Relaxed surfaces of CdSb2 (I4122)

Miller indices refer to the conventional cell with roughly a = 8.5 Å, c = 5.0 Å. A slab's termination, or an adsorbate's site, needn't be the most stable one. Unless it was free, the lattice is the bulk crystal's, which may come from another functional.

A (110) slab (12 Cd and 24 Sb atoms), relaxed in r2SCAN+rVV10 with the first 22 atoms held:
36
Lattice="6.6163 0 0 2.7771 9.3202 0 0 0 32.7328" pbc="T T F"
Sb 7.067 2.23 11.514
Sb 4.246 2.431 11.514
Sb 5.147 6.89 11.514
Sb 2.327 7.091 11.514
Cd 0 0 13.308
Cd 4.697 4.66 13.308
Sb 4.726 1.265 15.101
Sb 6.587 3.395 15.101
Sb 2.807 5.926 15.101
Sb 4.667 8.055 15.101
Cd 2.348 2.33 16.366
Cd 7.045 6.99 16.366
Sb 5.206 0.1 17.632
Sb 6.107 4.56 17.632
Sb 3.286 4.761 17.632
Sb 4.187 9.22 17.632
Cd 5.656 2.33 19.425
Cd 3.737 6.99 19.425
Sb 0.93 1.065 21.218
Sb 3.766 3.596 21.218
Sb 5.627 5.725 21.218
Sb 8.463 8.256 21.218
Cd 5.192 1.698 8.359
Sb 5.577 5.87 8.892
Sb 8.672 8.127 8.868
Sb 1.18 0.962 9.019
Sb 3.645 3.83 9.05
Cd 7.736 4.723 10.28
Cd 6.353 9.187 10.37
Cd 7.967 4.618 22.198
Cd 3.198 0.023 22.609
Sb 2.483 6.846 23.689
Sb 7.15 2.385 23.779
Sb 5.281 6.849 23.806
Sb 4.266 2.631 23.857
Cd 5.629 0.076 24.315

A (110) slab (12 Cd and 24 Sb atoms), relaxed in r2SCAN+rVV10:
36
Lattice="5.04 0 0 0 12.2352 0 0 0 32.7328" pbc="T T F"
Cd 2.52 0 8.038
Sb 3.26 4.919 8.93
Sb 1.78 7.317 8.93
Sb 4.628 1.394 9.024
Sb 0.412 10.841 9.024
Cd 1.451 3.378 10.415
Cd 3.589 8.857 10.415
Sb 3.163 1.28 11.485
Sb 1.877 10.955 11.485
Sb 4.357 4.869 11.553
Sb 0.683 7.367 11.553
Cd 0 0 13.267
Cd 2.52 6.118 13.384
Sb 1.895 1.274 15.044
Sb 3.145 10.962 15.044
Sb 0.627 4.849 15.153
Sb 4.413 7.386 15.153
Cd 3.754 3.059 16.366
Cd 1.286 9.176 16.366
Sb 0.627 1.268 17.58
Sb 4.413 10.967 17.58
Sb 1.895 4.844 17.689
Sb 3.145 7.391 17.689
Cd 2.52 0 19.348
Cd 0 6.118 19.466
Sb 4.357 1.249 21.179
Sb 3.163 4.838 21.247
Sb 1.877 7.398 21.247
Sb 0.683 10.986 21.179
Cd 1.451 2.74 22.318
Cd 3.589 9.495 22.318
Sb 4.628 4.723 23.709
Sb 0.412 7.512 23.709
Sb 3.26 1.199 23.802
Sb 1.78 11.036 23.802
Cd 2.52 6.118 24.695

A (110) slab (6 Cd and 12 Sb atoms), relaxed in r2SCAN+rVV10 with the first 9 atoms held:
18
Lattice="5.04 0 0 2.52 6.1176 0 0 0 30.9397" pbc="T T F"
Sb 3.15 1.266 11.514
Sb 4.41 4.852 11.514
Cd 0 0 13.308
Sb 1.89 1.266 15.101
Sb 5.67 4.852 15.101
Cd 3.78 3.059 16.366
Sb 0.63 1.266 17.632
Sb 6.93 4.852 17.632
Cd 2.52 0 19.425
Cd 2.52 0 7.534
Sb 4.532 1.336 8.997
Sb 3.028 4.782 8.997
Cd 1.26 3.059 10.497
Sb 4.39 1.285 21.166
Sb 3.17 4.833 21.166
Cd 1.26 3.059 22.578
Sb 3.172 1.239 23.718
Sb 4.388 4.879 23.718

A (211) slab (10 Cd and 20 Sb atoms), relaxed in r2SCAN+rVV10 with the first 9 atoms held:
30
Lattice="6.6163 0 0 -2.8794 9.2891 0 0 0 28.3097" pbc="T T F"
Sb -0.029 5.403 11.661
Cd 2.348 3.768 11.913
Sb 2.807 7.307 13.328
Cd 5.656 1.753 14.214
Sb -0.509 4.612 14.333
Sb 3.286 4.763 14.466
Sb -1.949 8.909 14.73
Cd 0.429 7.275 14.982
Sb 3.766 1.525 16.397
Sb -0.019 0.162 7.072
Sb 4.199 6.901 8.219
Sb 1.86 1.693 8.505
Cd 0.61 4.15 8.708
Cd 4.432 0.31 8.83
Sb 0.318 6.937 8.807
Sb 4.697 3.804 10.22
Cd -2.068 7.526 11.031
Sb 1.403 1.091 11.25
Sb 5.188 1.288 11.426
Cd 3.736 5.221 17.341
Sb -2.445 8.091 17.386
Sb 1.32 8.252 17.542
Sb 5.652 3.097 17.811
Cd 1.474 1.442 18.172
Sb 1.951 5.005 19.59
Cd -0.78 5.521 20.132
Cd 2.767 8.963 20.142
Sb 5.107 2.411 20.535
Sb 2.28 2.409 20.68
Sb 3.559 6.557 21.335

A (100) slab (16 Cd and 32 Sb atoms), relaxed in r2SCAN+rVV10:
48
Lattice="8.6516 0 0 0 10.08 0 0 0 31.6832" pbc="T T F"
Sb 2.25 0.225 7.462
Sb 2.075 6.075 7.462
Cd 0.624 2.346 7.998
Cd 3.702 3.954 7.998
Sb 3.935 1.577 9.345
Sb 0.391 4.723 9.345
Sb 4.041 7.109 9.266
Sb 0.284 9.271 9.266
Sb 2.163 3.15 11.069
Sb 2.163 8.19 11.112
Cd 8.596 1.212 11.265
Cd 4.381 5.088 11.265
Cd 0.114 6.364 11.839
Cd 4.211 10.016 11.839
Sb 6.489 3.15 11.854
Sb 6.489 8.19 11.888
Sb 4.704 6.853 13.649
Sb 8.273 9.527 13.649
Sb 4.704 1.986 13.709
Sb 8.273 4.314 13.709
Sb 6.476 0.64 15.482
Sb 6.502 5.66 15.482
Cd 0.041 7.557 15.69
Cd 4.285 8.823 15.69
Cd 8.611 2.517 15.993
Cd 4.367 3.783 15.993
Sb 2.15 0.62 16.201
Sb 2.176 5.68 16.201
Sb 3.947 1.813 18.034
Sb 0.379 4.487 18.034
Sb 3.947 7.026 17.974
Sb 0.378 9.354 17.974
Cd 8.537 1.324 19.844
Sb 2.163 3.15 19.795
Cd 4.44 4.976 19.844
Sb 2.163 8.19 19.83
Cd 4.271 0.048 20.418
Cd 0.055 6.252 20.418
Sb 6.489 3.15 20.572
Sb 6.489 8.19 20.615
Sb 4.717 6.617 22.338
Sb 8.261 9.763 22.338
Sb 4.61 2.069 22.417
Sb 8.367 4.231 22.417
Cd 8.028 7.386 23.686
Cd 4.949 8.994 23.686
Sb 6.576 1.035 24.221
Sb 6.401 5.265 24.221

A (411) slab (12 Cd and 24 Sb atoms), relaxed in r2SCAN+rVV10 with the first 14 atoms held:
36
Lattice="9.7252 0 0 -0.0697 10.0123 0 0 0 26.8795" pbc="T T F"
Sb 1.286 1.561 11.365
Cd 1.889 8.757 11.457
Cd 0.945 4.379 11.941
Sb 4.521 3.14 12.584
Sb 4.155 7.5 12.751
Sb 9.349 7.824 13.001
Sb 7.093 4.071 13.302
Cd 7.766 1.255 13.394
Cd 6.752 6.888 13.878
Sb 0.603 5.65 14.521
Sb 0.237 10.009 14.688
Sb 5.501 0.322 14.939
Sb 3.175 6.58 15.239
Cd 3.848 3.765 15.331
Sb 0.536 9.964 8.085
Cd -0.024 3.406 8.494
Sb 2.379 2.123 8.738
Sb 2.299 7.885 8.789
Sb 4.923 9.067 8.764
Sb 7.08 2.783 9.116
Cd 5.927 6.866 10.159
Sb 8.411 0.611 10.487
Cd 4.844 1.022 10.718
Sb 7.987 4.964 10.749
Sb 3.523 5.277 10.998
Cd 2.871 9.443 15.986
Sb 6.329 8.077 16.44
Sb 6.017 2.508 16.7
Cd 8.737 2.012 16.821
Sb 1.622 2.894 17.011
Sb 8.846 9.104 17.153
Cd 0.688 6.765 17.298
Sb 2.544 0.63 18.508
Sb 1.211 4.775 19.133
Sb 5.173 1.511 19.209
Cd 3.783 3.896 19.406
